Relaxed structures from a DFT study of the Σ41 (540)[001] symmetric tilt grain boundary in fcc Cu

They can include metastable forms and reference structures, such as a clean host or a free molecule. Learned potentials proposed many of the starting structures, and made any amorphous part.

One form of the boundary (Cu162), relaxed in r2SCAN:
162
Lattice="7.1513 0 0 -1.7878 11.4477 0 0 0 22.8605" pbc="T T T"
Cu 1.788 2.63 0.187
Cu 5.364 2.654 0.171
Cu 1.787 5.164 0.289
Cu 5.364 5.164 0.285
Cu 1.795 7.687 0.338
Cu 5.356 7.687 0.336
Cu 1.776 10.189 0.606
Cu 5.375 10.19 0.606
Cu -0.011 1.258 1.255
Cu 3.587 1.259 1.254
Cu 0.008 3.76 1.525
Cu 3.568 3.761 1.523
Cu -0.001 6.283 1.576
Cu 3.576 6.283 1.571
Cu -0.001 8.793 1.69
Cu 3.576 8.817 1.674
Cu 0 11.313 2.037
Cu 3.575 11.334 2.256
Cu 1.788 2.325 2.73
Cu 5.363 2.389 2.694
Cu 1.788 4.875 2.827
Cu 5.363 4.885 2.828
Cu 1.798 7.401 2.866
Cu 5.352 7.402 2.867
Cu 1.798 9.929 3.067
Cu 5.352 9.931 3.067
Cu -0.045 1.001 3.803
Cu 3.62 1.001 3.802
Cu 0.021 3.484 4.079
Cu 3.554 3.484 4.077
Cu 0.004 6.01 4.115
Cu 3.571 6.016 4.11
Cu 0 8.514 4.161
Cu 3.575 8.567 4.179
Cu 0 11.038 4.365
Cu 3.575 11.086 4.781
Cu 5.362 2.157 5.268
Cu 1.788 1.961 5.36
Cu 1.789 4.62 5.381
Cu 5.36 4.66 5.374
Cu 1.797 7.186 5.39
Cu 5.352 7.193 5.389
Cu 1.754 9.724 5.47
Cu 5.397 9.727 5.47
Cu 3.919 0.683 6.646
Cu 6.809 0.685 6.646
Cu 0.011 3.293 6.646
Cu 3.563 3.292 6.646
Cu 0.004 5.878 6.646
Cu 3.57 5.885 6.646
Cu 0 8.408 6.646
Cu 3.574 8.482 6.646
Cu 0 11.061 6.646
Cu 1.754 9.724 7.821
Cu 5.397 9.727 7.821
Cu 1.788 1.961 7.931
Cu 1.789 4.62 7.91
Cu 5.36 4.66 7.917
Cu 1.797 7.186 7.901
Cu 5.352 7.193 7.902
Cu 5.362 2.157 8.023
Cu 3.575 11.086 8.51
Cu 0 11.038 8.926
Cu 0 8.514 9.13
Cu 3.575 8.567 9.112
Cu 0.021 3.484 9.212
Cu 3.554 3.484 9.214
Cu 0.004 6.01 9.176
Cu 3.571 6.016 9.181
Cu -0.045 1.001 9.488
Cu 3.62 1.001 9.489
Cu 1.798 9.929 10.224
Cu 5.352 9.931 10.224
Cu 1.798 7.401 10.425
Cu 5.352 7.402 10.424
Cu 1.788 4.875 10.464
Cu 5.363 4.885 10.463
Cu 1.788 2.325 10.561
Cu 5.363 2.389 10.597
Cu 3.575 11.334 11.035
Cu 0 11.313 11.254
Cu -0.001 8.793 11.601
Cu 3.576 8.817 11.617
Cu -0.001 6.283 11.716
Cu 3.576 6.283 11.72
Cu 0.008 3.76 11.766
Cu 3.568 3.761 11.768
Cu -0.011 1.258 12.037
Cu 3.587 1.259 12.037
Cu 1.776 10.189 12.685
Cu 5.375 10.19 12.685
Cu 1.787 5.164 13.002
Cu 5.364 5.164 13.006
Cu 1.795 7.687 12.954
Cu 5.356 7.687 12.955
Cu 1.788 2.63 13.104
Cu 5.364 2.654 13.12
Cu 5.363 0.135 13.467
Cu 1.788 0.114 13.687
Cu 0 9.058 14.124
Cu 3.576 9.122 14.16
Cu 0.011 4.045 14.298
Cu 3.565 4.047 14.296
Cu 0 6.563 14.258
Cu 3.576 6.573 14.257
Cu 0.011 1.517 14.498
Cu 3.565 1.519 14.497
Cu 1.743 10.447 15.233
Cu 5.408 10.447 15.234
Cu 1.793 5.432 15.54
Cu 5.359 5.438 15.545
Cu 1.809 7.963 15.507
Cu 5.343 7.964 15.509
Cu 1.789 2.88 15.609
Cu 5.364 2.934 15.592
Cu 5.363 0.409 15.795
Cu 1.789 0.361 16.212
Cu 0.001 9.291 16.698
Cu 0.011 4.254 16.82
Cu 3.566 4.262 16.82
Cu 0.003 6.788 16.804
Cu 3.574 6.828 16.812
Cu 3.575 9.486 16.79
Cu -0.033 1.721 16.901
Cu 3.609 1.724 16.9
Cu 5.363 0.387 18.076
Cu 1.789 2.966 18.076
Cu 5.363 3.04 18.076
Cu 1.794 5.562 18.076
Cu 5.359 5.57 18.076
Cu 1.8 8.156 18.076
Cu 5.352 8.155 18.076
Cu -1.446 10.763 18.076
Cu 1.445 10.765 18.076
Cu -0.033 1.721 19.251
Cu 3.609 1.724 19.251
Cu 0.011 4.254 19.332
Cu 3.566 4.262 19.332
Cu 0.003 6.788 19.347
Cu 3.574 6.828 19.34
Cu 3.575 9.486 19.362
Cu 0.001 9.291 19.453
Cu 1.789 0.361 19.94
Cu 5.363 0.409 20.356
Cu 1.789 2.88 20.542
Cu 5.364 2.934 20.56
Cu 1.793 5.432 20.611
Cu 5.359 5.438 20.606
Cu 1.809 7.963 20.645
Cu 5.343 7.964 20.642
Cu 1.743 10.447 20.919
Cu 5.408 10.447 20.918
Cu 0.011 1.517 21.654
Cu 3.565 1.519 21.655
Cu 0.011 4.045 21.854
Cu 3.565 4.047 21.855
Cu 0 6.563 21.893
Cu 3.576 6.573 21.895
Cu 0 9.058 22.027
Cu 3.576 9.122 21.992
Cu 1.788 0.114 22.465
Cu 5.363 0.135 22.685

One form of the boundary (Cu178), relaxed in r2SCAN:
178
Lattice="7.1513 0 0 -1.7878 11.4477 0 0 0 25.1315" pbc="T T T"
Cu 6.264 0.806 0.134
Cu 2.676 0.816 0.266
Cu 2.685 3.329 0.563
Cu 6.255 3.334 0.572
Cu -0.893 5.871 0.656
Cu 2.682 5.866 0.651
Cu -0.884 8.399 0.737
Cu 2.674 8.399 0.741
Cu -0.908 10.89 1.135
Cu 2.698 10.888 1.089
Cu 0.886 1.94 1.677
Cu 4.477 1.92 1.687
Cu 0.897 4.455 1.88
Cu 4.466 4.453 1.877
Cu 0.897 6.994 1.938
Cu 4.467 6.993 1.934
Cu 0.887 9.527 2.128
Cu 4.478 9.508 2.138
Cu 2.665 0.56 2.726
Cu 6.272 0.558 2.68
Cu 2.689 3.048 3.074
Cu 6.247 3.048 3.078
Cu 2.681 5.582 3.163
Cu 6.256 5.577 3.159
Cu -0.891 8.113 3.243
Cu 2.679 8.119 3.251
Cu 2.687 10.631 3.549
Cu -0.9 10.642 3.68
Cu 4.469 1.627 4.235
Cu 0.89 1.681 4.203
Cu 0.893 4.173 4.398
Cu 4.467 4.168 4.394
Cu 0.885 6.704 4.44
Cu 4.475 6.704 4.437
Cu 4.49 9.243 4.604
Cu 0.871 9.251 4.6
Cu 2.639 0.302 5.287
Cu 6.295 0.301 5.267
Cu 2.702 2.771 5.623
Cu 6.232 2.772 5.623
Cu 2.684 5.307 5.679
Cu 6.251 5.31 5.675
Cu 2.679 7.828 5.714
Cu -0.895 7.867 5.732
Cu 2.682 10.347 5.897
Cu -0.9 10.396 6.253
Cu 0.888 1.441 6.787
Cu 4.471 1.25 6.892
Cu 0.89 3.947 6.927
Cu 4.468 3.906 6.934
Cu 0.884 6.496 6.943
Cu 4.475 6.489 6.943
Cu 0.915 9.043 7.011
Cu 4.442 9.037 7.013
Cu 2.686 2.569 8.19
Cu 6.249 2.571 8.19
Cu 2.685 5.173 8.19
Cu 6.249 5.178 8.19
Cu 2.679 7.724 8.19
Cu -0.896 7.782 8.19
Cu 2.678 10.373 8.19
Cu 0.519 11.411 8.19
Cu 4.84 11.405 8.19
Cu 4.468 3.906 9.446
Cu 0.884 6.496 9.437
Cu 4.475 6.489 9.438
Cu 0.915 9.043 9.369
Cu 4.442 9.037 9.367
Cu 4.471 1.25 9.488
Cu 0.89 3.947 9.454
Cu 0.888 1.441 9.594
Cu -0.9 10.396 10.128
Cu 2.682 10.347 10.484
Cu -0.895 7.867 10.648
Cu 2.684 5.307 10.701
Cu 6.251 5.31 10.705
Cu 2.679 7.828 10.667
Cu 2.702 2.771 10.757
Cu 6.232 2.772 10.758
Cu 2.639 0.302 11.093
Cu 6.295 0.301 11.114
Cu 4.49 9.243 11.777
Cu 0.871 9.251 11.781
Cu 0.885 6.704 11.941
Cu 4.475 6.704 11.943
Cu 0.893 4.173 11.982
Cu 4.467 4.168 11.986
Cu 4.469 1.627 12.145
Cu 0.89 1.681 12.177
Cu -0.9 10.642 12.7
Cu 2.687 10.631 12.831
Cu -0.891 8.113 13.137
Cu 2.679 8.119 13.129
Cu 2.681 5.582 13.217
Cu 6.256 5.577 13.222
Cu 2.689 3.048 13.306
Cu 6.247 3.048 13.302
Cu 2.665 0.56 13.655
Cu 6.272 0.558 13.701
Cu 4.478 9.508 14.243
Cu 0.887 9.527 14.253
Cu 0.897 6.994 14.443
Cu 4.467 6.993 14.446
Cu 0.897 4.455 14.5
Cu 4.466 4.453 14.504
Cu 0.886 1.94 14.704
Cu 4.477 1.92 14.694
Cu -0.908 10.89 15.246
Cu 2.698 10.888 15.291
Cu -0.884 8.399 15.644
Cu 2.674 8.399 15.64
Cu -0.893 5.871 15.725
Cu 2.682 5.866 15.729
Cu 2.685 3.329 15.817
Cu 6.255 3.334 15.809
Cu 2.676 0.816 16.115
Cu 6.264 0.806 16.246
Cu 0.894 9.821 16.801
Cu 4.473 9.767 16.769
Cu 0.888 4.743 17.003
Cu 4.478 4.743 17.005
Cu 0.897 7.28 16.96
Cu 4.47 7.274 16.964
Cu 0.873 2.205 17.17
Cu 4.492 2.197 17.166
Cu -0.932 11.146 17.833
Cu 2.724 11.146 17.853
Cu -0.887 6.138 18.241
Cu 2.679 6.141 18.245
Cu -0.869 8.675 18.189
Cu 2.661 8.677 18.189
Cu 2.684 3.62 18.279
Cu 6.259 3.581 18.298
Cu 2.681 1.101 18.462
Cu 6.263 1.051 18.819
Cu 4.476 10.007 19.353
Cu 0.889 4.959 19.509
Cu 4.48 4.952 19.509
Cu 0.895 7.542 19.5
Cu 4.473 7.501 19.492
Cu 0.893 10.198 19.458
Cu 0.921 2.41 19.579
Cu 4.448 2.405 19.577
Cu 0.524 0.042 20.756
Cu 4.845 0.037 20.756
Cu 2.685 1.075 20.756
Cu 2.685 3.723 20.756
Cu 6.26 3.665 20.756
Cu -0.886 6.27 20.756
Cu 2.678 6.275 20.756
Cu -0.885 8.877 20.756
Cu 2.678 8.878 20.756
Cu 0.921 2.41 21.933
Cu 4.448 2.405 21.935
Cu 0.889 4.959 22.003
Cu 4.48 4.952 22.003
Cu 0.895 7.542 22.012
Cu 4.473 7.501 22.02
Cu 0.893 10.198 22.054
Cu 4.476 10.007 22.159
Cu 6.263 1.051 22.693
Cu 2.681 1.101 23.05
Cu 2.684 3.62 23.232
Cu 6.259 3.581 23.214
Cu -0.887 6.138 23.271
Cu 2.679 6.141 23.267
Cu -0.869 8.675 23.323
Cu 2.661 8.677 23.323
Cu -0.932 11.146 23.679
Cu 2.724 11.146 23.659
Cu 0.873 2.205 24.342
Cu 4.492 2.197 24.346
Cu 0.888 4.743 24.509
Cu 4.478 4.743 24.506
Cu 4.47 7.274 24.548
Cu 0.897 7.28 24.552
Cu 0.894 9.821 24.711
Cu 4.473 9.767 24.743

One form of the boundary (Cu90), relaxed in r2SCAN:
90
Lattice="3.5757 0 0 1.7878 11.4477 0 0 0 25.3765" pbc="T T T"
Cu 2.682 0.95 0.301
Cu 2.682 3.495 0.583
Cu 2.682 6.021 0.647
Cu 2.682 8.538 0.729
Cu 2.682 11.009 1.14
Cu 0.894 2.081 1.717
Cu 0.894 4.61 1.887
Cu 4.47 7.135 1.944
Cu 4.47 9.643 2.148
Cu 2.682 0.691 2.73
Cu 2.682 3.2 3.088
Cu 2.682 5.724 3.181
Cu 2.682 8.248 3.274
Cu 2.682 10.757 3.632
Cu 0.894 1.804 4.213
Cu 0.894 4.313 4.417
Cu 4.47 6.838 4.475
Cu 4.47 9.366 4.645
Cu 2.682 0.438 5.222
Cu 2.682 2.91 5.633
Cu 2.682 5.426 5.715
Cu 2.682 7.952 5.779
Cu 2.682 10.498 6.061
Cu 0.894 1.52 6.784
Cu 0.894 4.022 6.969
Cu 4.47 6.548 6.997
Cu 4.47 9.085 7.087
Cu 2.682 0.191 7.791
Cu 2.682 2.624 8.235
Cu 2.682 5.171 8.257
Cu 2.682 7.698 8.275
Cu 2.682 10.204 8.388
Cu 0.894 1.164 9.525
Cu 0.894 3.832 9.525
Cu 4.47 6.395 9.525
Cu 4.47 8.937 9.525
Cu 2.682 10.204 10.661
Cu 2.682 2.624 10.815
Cu 2.682 5.171 10.793
Cu 2.682 7.698 10.775
Cu 2.682 0.191 11.259
Cu 4.47 9.085 11.962
Cu 0.894 4.022 12.08
Cu 4.47 6.548 12.052
Cu 0.894 1.52 12.266
Cu 2.682 10.498 12.989
Cu 2.682 5.426 13.335
Cu 2.682 7.952 13.271
Cu 2.682 2.91 13.417
Cu 2.682 0.438 13.828
Cu 4.47 9.366 14.405
Cu 0.894 4.313 14.633
Cu 4.47 6.838 14.575
Cu 0.894 1.804 14.837
Cu 2.682 10.757 15.418
Cu 2.682 8.248 15.776
Cu 2.682 5.724 15.869
Cu 2.682 3.2 15.962
Cu 2.682 0.691 16.32
Cu 4.47 9.643 16.902
Cu 4.47 7.135 17.105
Cu 0.894 4.61 17.163
Cu 0.894 2.081 17.333
Cu 2.682 11.009 17.91
Cu 2.682 8.538 18.321
Cu 2.682 6.021 18.403
Cu 2.682 3.495 18.467
Cu 2.682 0.95 18.749
Cu 4.47 9.927 19.472
Cu 0.894 4.9 19.686
Cu 4.47 7.426 19.658
Cu 0.894 2.363 19.776
Cu 2.682 11.256 20.48
Cu 2.682 6.277 20.946
Cu 2.682 8.823 20.923
Cu 2.682 3.75 20.963
Cu 2.682 1.244 21.077
Cu 0.894 2.511 22.213
Cu 0.894 5.053 22.213
Cu 4.47 7.615 22.213
Cu 4.47 10.284 22.213
Cu 2.682 1.244 23.35
Cu 2.682 3.75 23.463
Cu 2.682 6.277 23.481
Cu 2.682 8.823 23.504
Cu 2.682 11.256 23.947
Cu 0.894 2.363 24.651
Cu 0.894 4.9 24.741
Cu 4.47 7.426 24.769
Cu 4.47 9.927 24.954

One form of the boundary (Cu90), relaxed in r2SCAN:
90
Lattice="3.5757 0 0 1.7878 11.4477 0 0 0 25.3743" pbc="T T T"
Cu 2.682 0.69 0.189
Cu 2.682 3.2 0.548
Cu 2.682 5.724 0.64
Cu 2.682 8.248 0.732
Cu 2.682 10.757 1.091
Cu 0.894 1.805 1.673
Cu 0.894 4.314 1.876
Cu 4.47 6.839 1.933
Cu 4.47 9.368 2.103
Cu 2.682 0.44 2.681
Cu 2.682 2.912 3.092
Cu 2.682 5.429 3.174
Cu 2.682 7.955 3.237
Cu 2.682 10.5 3.519
Cu 0.894 1.523 4.243
Cu 0.894 4.025 4.428
Cu 4.47 6.552 4.456
Cu 4.47 9.088 4.546
Cu 2.682 0.195 5.251
Cu 2.682 2.628 5.694
Cu 2.682 5.175 5.716
Cu 2.682 7.702 5.734
Cu 2.682 10.208 5.847
Cu 0.894 1.167 6.983
Cu 0.894 3.836 6.983
Cu 4.47 6.399 6.983
Cu 4.47 8.941 6.983
Cu 2.682 10.208 8.12
Cu 2.682 7.702 8.233
Cu 2.682 2.628 8.273
Cu 2.682 5.175 8.251
Cu 2.682 0.195 8.716
Cu 4.47 9.088 9.421
Cu 0.894 4.025 9.539
Cu 4.47 6.552 9.511
Cu 0.894 1.523 9.724
Cu 2.682 10.5 10.448
Cu 2.682 7.955 10.73
Cu 2.682 5.429 10.793
Cu 2.682 2.912 10.875
Cu 2.682 0.44 11.286
Cu 4.47 9.368 11.863
Cu 4.47 6.839 12.034
Cu 0.894 4.314 12.09
Cu 0.894 1.805 12.294
Cu 2.682 10.757 12.876
Cu 2.682 8.248 13.235
Cu 2.682 5.724 13.327
Cu 2.682 3.2 13.419
Cu 2.682 0.69 13.778
Cu 4.47 9.643 14.36
Cu 0.894 4.609 14.621
Cu 4.47 7.134 14.564
Cu 0.894 2.08 14.791
Cu 2.682 11.008 15.368
Cu 2.682 8.536 15.78
Cu 2.682 3.493 15.924
Cu 2.682 6.019 15.861
Cu 2.682 0.948 16.206
Cu 4.47 9.925 16.93
Cu 0.894 4.896 17.143
Cu 4.47 7.423 17.115
Cu 0.894 2.36 17.233
Cu 2.682 11.253 17.938
Cu 2.682 3.746 18.421
Cu 2.682 6.273 18.403
Cu 2.682 8.82 18.381
Cu 2.682 1.24 18.534
Cu 0.894 2.507 19.671
Cu 0.894 5.048 19.671
Cu 4.47 7.611 19.671
Cu 4.47 10.28 19.671
Cu 2.682 1.24 20.807
Cu 2.682 3.746 20.92
Cu 2.682 6.273 20.938
Cu 2.682 8.82 20.961
Cu 2.682 11.253 21.403
Cu 0.894 2.36 22.108
Cu 0.894 4.896 22.198
Cu 4.47 7.423 22.226
Cu 4.47 9.925 22.411
Cu 2.682 0.948 23.135
Cu 2.682 3.493 23.417
Cu 2.682 6.019 23.48
Cu 2.682 8.536 23.562
Cu 2.682 11.008 23.973
Cu 0.894 2.08 24.551
Cu 0.894 4.609 24.721
Cu 4.47 7.134 24.778
Cu 4.47 9.643 24.981

One form of the boundary (Cu82), relaxed in r2SCAN:
82
Lattice="3.5757 0 0 1.7878 11.4477 0 0 0 23.1989" pbc="T T T"
Cu 3.576 10.047 0.148
Cu 1.788 1.141 0.74
Cu 1.788 3.62 1.081
Cu 1.788 6.126 1.151
Cu 1.788 8.639 1.245
Cu 1.788 11.191 1.582
Cu 3.576 2.225 2.265
Cu 3.576 4.723 2.421
Cu 3.576 7.238 2.456
Cu 3.576 9.768 2.576
Cu 1.788 0.89 3.299
Cu 1.788 3.329 3.706
Cu 1.788 5.864 3.724
Cu 1.788 8.381 3.751
Cu 1.788 10.888 3.878
Cu 3.576 1.868 5.006
Cu 3.576 4.53 5.006
Cu 3.576 7.081 5.006
Cu 3.576 9.616 5.006
Cu 1.788 10.888 6.133
Cu 1.788 3.329 6.305
Cu 1.788 5.864 6.287
Cu 1.788 8.381 6.26
Cu 1.788 0.89 6.713
Cu 3.576 9.768 7.435
Cu 3.576 4.723 7.59
Cu 3.576 7.238 7.555
Cu 3.576 2.225 7.746
Cu 1.788 11.191 8.43
Cu 1.788 8.639 8.766
Cu 1.788 3.62 8.93
Cu 1.788 6.126 8.86
Cu 1.788 1.141 9.271
Cu 3.576 10.047 9.863
Cu 3.576 7.53 10.107
Cu 3.576 5.022 10.175
Cu 3.576 2.516 10.326
Cu 0 0 10.805
Cu 1.788 8.932 11.284
Cu 1.788 6.426 11.435
Cu 1.788 3.918 11.504
Cu 1.788 1.401 11.748
Cu 3.576 10.306 12.34
Cu 3.576 7.828 12.68
Cu 3.576 2.809 12.844
Cu 3.576 5.322 12.751
Cu 3.576 0.257 13.181
Cu 1.788 9.223 13.865
Cu 1.788 6.724 14.02
Cu 1.788 4.21 14.056
Cu 1.788 1.68 14.176
Cu 3.576 10.558 14.898
Cu 3.576 5.584 15.324
Cu 3.576 8.119 15.306
Cu 3.576 3.067 15.351
Cu 3.576 0.56 15.478
Cu 1.788 1.832 16.605
Cu 1.788 4.367 16.605
Cu 1.788 6.917 16.605
Cu 1.788 9.58 16.605
Cu 3.576 0.56 17.732
Cu 3.576 3.067 17.859
Cu 3.576 5.584 17.887
Cu 3.576 8.119 17.904
Cu 3.576 10.558 18.312
Cu 1.788 1.68 19.034
Cu 1.788 4.21 19.155
Cu 1.788 6.724 19.19
Cu 1.788 9.223 19.345
Cu 3.576 0.257 20.029
Cu 3.576 2.809 20.366
Cu 3.576 5.322 20.459
Cu 3.576 7.828 20.53
Cu 3.576 10.306 20.871
Cu 1.788 1.401 21.462
Cu 1.788 3.918 21.706
Cu 1.788 6.426 21.775
Cu 1.788 8.932 21.926
Cu 0 0 22.405
Cu 3.576 2.516 22.884
Cu 3.576 5.022 23.035
Cu 3.576 7.53 23.103

One form of the boundary (Cu182), relaxed in r2SCAN:
182
Lattice="7.1513 0 0 1.7878 11.4477 0 0 0 25.7682" pbc="T T T"
Cu 2.657 0.975 0.274
Cu 6.28 0.974 0.29
Cu 2.675 3.512 0.517
Cu 6.264 3.516 0.516
Cu 2.682 6.021 0.599
Cu 6.257 6.029 0.603
Cu 6.258 8.551 0.722
Cu 2.682 8.505 0.752
Cu 2.681 11.004 1.164
Cu 6.26 11.015 1.301
Cu 0.89 2.11 1.669
Cu 4.472 2.104 1.662
Cu 0.894 4.624 1.849
Cu 4.469 4.62 1.844
Cu 4.476 7.127 1.94
Cu 8.039 7.127 1.941
Cu 4.458 9.622 2.195
Cu 8.058 9.619 2.191
Cu 2.672 0.702 2.671
Cu 6.265 0.703 2.718
Cu 6.255 3.225 3.045
Cu 2.683 3.211 3.053
Cu 2.684 5.722 3.175
Cu 6.255 5.725 3.181
Cu 2.684 8.223 3.312
Cu 6.256 8.237 3.304
Cu 2.675 10.745 3.638
Cu 6.267 10.746 3.685
Cu 0.881 1.828 4.165
Cu 4.481 1.826 4.162
Cu 0.9 4.32 4.416
Cu 4.463 4.321 4.416
Cu 4.471 6.828 4.513
Cu 8.045 6.824 4.507
Cu 4.467 9.344 4.694
Cu 8.049 9.337 4.687
Cu 2.679 0.433 5.055
Cu 6.259 0.444 5.193
Cu 2.682 2.897 5.634
Cu 6.257 2.943 5.605
Cu 2.682 5.418 5.753
Cu 6.257 5.427 5.757
Cu 2.675 7.932 5.84
Cu 6.264 7.935 5.839
Cu 2.659 10.473 6.067
Cu 6.282 10.473 6.083
Cu 0.859 1.553 6.729
Cu 4.503 1.552 6.728
Cu 0.913 4.027 7.011
Cu 4.45 4.025 7.013
Cu 4.464 6.54 7.073
Cu 8.05 6.544 7.068
Cu 4.468 9.049 7.149
Cu 8.048 9.088 7.169
Cu 2.68 0.129 7.358
Cu 6.257 0.191 7.727
Cu 6.258 2.693 8.208
Cu 2.681 2.505 8.318
Cu 2.681 5.142 8.343
Cu 6.258 5.19 8.334
Cu 2.675 7.708 8.364
Cu 6.265 7.717 8.363
Cu 2.704 10.26 8.452
Cu 6.234 10.262 8.456
Cu 2.681 0.161 9.62
Cu 0.534 1.22 9.62
Cu 4.827 1.223 9.62
Cu 0.897 3.821 9.62
Cu 4.467 3.822 9.62
Cu 4.464 6.401 9.62
Cu 8.051 6.404 9.62
Cu 4.467 8.942 9.62
Cu 8.047 8.993 9.62
Cu 2.704 10.26 10.789
Cu 6.234 10.262 10.785
Cu 2.681 2.505 10.922
Cu 2.681 5.142 10.897
Cu 6.258 5.19 10.907
Cu 2.675 7.708 10.876
Cu 6.265 7.717 10.877
Cu 6.258 2.693 11.033
Cu 6.257 0.191 11.513
Cu 2.68 0.129 11.882
Cu 4.468 9.049 12.092
Cu 8.048 9.088 12.072
Cu 0.913 4.027 12.229
Cu 4.45 4.025 12.228
Cu 4.464 6.54 12.168
Cu 8.05 6.544 12.172
Cu 0.859 1.553 12.512
Cu 4.503 1.552 12.513
Cu 2.659 10.473 13.174
Cu 6.282 10.473 13.158
Cu 2.675 7.932 13.401
Cu 6.264 7.935 13.401
Cu 2.682 5.418 13.487
Cu 6.257 5.427 13.483
Cu 2.682 2.897 13.607
Cu 6.257 2.943 13.636
Cu 6.259 0.444 14.048
Cu 2.679 0.433 14.185
Cu 4.467 9.344 14.546
Cu 8.049 9.337 14.553
Cu 4.471 6.828 14.728
Cu 8.045 6.824 14.733
Cu 0.9 4.32 14.825
Cu 4.463 4.321 14.824
Cu 0.881 1.828 15.075
Cu 4.481 1.826 15.079
Cu 2.675 10.745 15.602
Cu 6.267 10.746 15.556
Cu 2.684 8.223 15.929
Cu 6.256 8.237 15.937
Cu 2.684 5.722 16.065
Cu 6.255 5.725 16.059
Cu 2.683 3.211 16.188
Cu 6.255 3.225 16.196
Cu 6.265 0.703 16.522
Cu 2.672 0.702 16.569
Cu 4.458 9.622 17.046
Cu 8.058 9.619 17.049
Cu 4.476 7.127 17.3
Cu 8.039 7.127 17.3
Cu 0.894 4.624 17.392
Cu 4.469 4.62 17.397
Cu 0.89 2.11 17.571
Cu 4.472 2.104 17.578
Cu 6.26 11.015 17.939
Cu 2.681 11.004 18.077
Cu 2.682 8.505 18.489
Cu 6.258 8.551 18.518
Cu 2.682 6.021 18.641
Cu 6.257 6.029 18.637
Cu 2.675 3.512 18.723
Cu 6.264 3.516 18.724
Cu 2.657 0.975 18.967
Cu 6.28 0.974 18.951
Cu 4.436 9.896 19.612
Cu 8.08 9.895 19.613
Cu 4.49 7.422 19.897
Cu 8.026 7.421 19.896
Cu 4.471 2.398 20.033
Cu 0.889 4.904 19.952
Cu 4.475 4.907 19.957
Cu 0.892 2.36 20.053
Cu 6.259 11.319 20.242
Cu 2.682 11.257 20.611
Cu 2.681 8.755 21.092
Cu 2.675 3.73 21.248
Cu 6.265 3.74 21.248
Cu 2.681 6.258 21.218
Cu 6.259 6.305 21.227
Cu 6.258 8.942 21.202
Cu 2.705 1.186 21.34
Cu 6.235 1.188 21.336
Cu 0.892 2.454 22.504
Cu 4.472 2.506 22.504
Cu 0.888 5.044 22.504
Cu 4.475 5.047 22.504
Cu 4.472 7.626 22.504
Cu 8.043 7.626 22.504
Cu 4.113 10.225 22.504
Cu 8.405 10.227 22.504
Cu 6.258 11.287 22.504
Cu 2.705 1.186 23.669
Cu 6.235 1.188 23.673
Cu 2.675 3.73 23.761
Cu 6.265 3.74 23.761
Cu 2.681 6.258 23.791
Cu 6.259 6.305 23.782
Cu 6.258 8.942 23.806
Cu 2.681 8.755 23.917
Cu 2.682 11.257 24.397
Cu 6.259 11.319 24.766
Cu 0.892 2.36 24.956
Cu 4.471 2.398 24.976
Cu 0.889 4.904 25.056
Cu 4.475 4.907 25.052
Cu 4.49 7.422 25.112
Cu 8.026 7.421 25.113
Cu 4.436 9.896 25.397
Cu 8.08 9.895 25.396

One form of the boundary (Cu88), relaxed in r2SCAN:
88
Lattice="3.5757 0 0 1.7878 11.4477 0 0 0 24.8781" pbc="T T T"
Cu 3.576 6.272 0.109
Cu 3.576 8.76 0.478
Cu 3.576 11.304 0.565
Cu 1.788 2.41 0.664
Cu 1.788 4.922 1.119
Cu 1.788 7.368 1.623
Cu 3.576 0.988 1.829
Cu 1.788 9.888 1.786
Cu 3.576 3.548 2.044
Cu 3.576 5.999 2.729
Cu 3.576 8.482 3.005
Cu 1.788 2.131 3.106
Cu 3.576 11.025 3.051
Cu 1.788 4.674 3.723
Cu 1.788 7.083 4.244
Cu 3.576 0.745 4.306
Cu 1.788 9.64 4.294
Cu 3.576 3.263 4.4
Cu 1.788 1.994 5.545
Cu 3.576 5.631 5.545
Cu 3.576 8.29 5.545
Cu 3.576 10.878 5.545
Cu 3.576 3.263 6.691
Cu 3.576 0.745 6.785
Cu 1.788 7.083 6.847
Cu 1.788 9.64 6.797
Cu 1.788 4.674 7.368
Cu 1.788 2.131 7.985
Cu 3.576 11.025 8.039
Cu 3.576 8.482 8.086
Cu 3.576 5.999 8.362
Cu 3.576 3.548 9.046
Cu 3.576 0.988 9.261
Cu 1.788 9.888 9.304
Cu 1.788 7.368 9.467
Cu 1.788 4.922 9.972
Cu 1.788 2.41 10.427
Cu 3.576 11.304 10.526
Cu 3.576 8.76 10.613
Cu 3.576 6.272 10.982
Cu 3.576 3.808 11.515
Cu 3.576 1.278 11.735
Cu 1.788 10.17 11.795
Cu 1.788 7.64 12.014
Cu 1.788 5.176 12.548
Cu 1.788 2.688 12.917
Cu 1.788 0.144 13.004
Cu 3.576 9.037 13.103
Cu 3.576 6.526 13.558
Cu 3.576 4.08 14.062
Cu 3.576 1.56 14.225
Cu 1.788 10.46 14.268
Cu 1.788 7.9 14.483
Cu 1.788 5.448 15.168
Cu 1.788 2.966 15.444
Cu 1.788 0.423 15.49
Cu 3.576 9.316 15.545
Cu 3.576 6.774 16.162
Cu 3.576 1.808 16.733
Cu 3.576 4.365 16.683
Cu 1.788 10.703 16.745
Cu 1.788 8.185 16.839
Cu 1.788 0.57 17.984
Cu 1.788 3.158 17.984
Cu 1.788 5.817 17.984
Cu 3.576 9.453 17.984
Cu 1.788 8.185 19.13
Cu 3.576 1.808 19.236
Cu 1.788 10.703 19.224
Cu 3.576 4.365 19.286
Cu 3.576 6.774 19.807
Cu 3.576 9.316 20.424
Cu 1.788 0.423 20.479
Cu 1.788 2.966 20.525
Cu 1.788 5.448 20.801
Cu 1.788 7.9 21.485
Cu 3.576 1.56 21.743
Cu 1.788 10.46 21.7
Cu 3.576 4.08 21.906
Cu 3.576 6.526 22.411
Cu 3.576 9.037 22.866
Cu 1.788 0.144 22.965
Cu 1.788 2.688 23.052
Cu 1.788 5.176 23.421
Cu 1.788 7.64 23.954
Cu 3.576 1.278 24.234
Cu 1.788 10.17 24.174
Cu 3.576 3.808 24.454
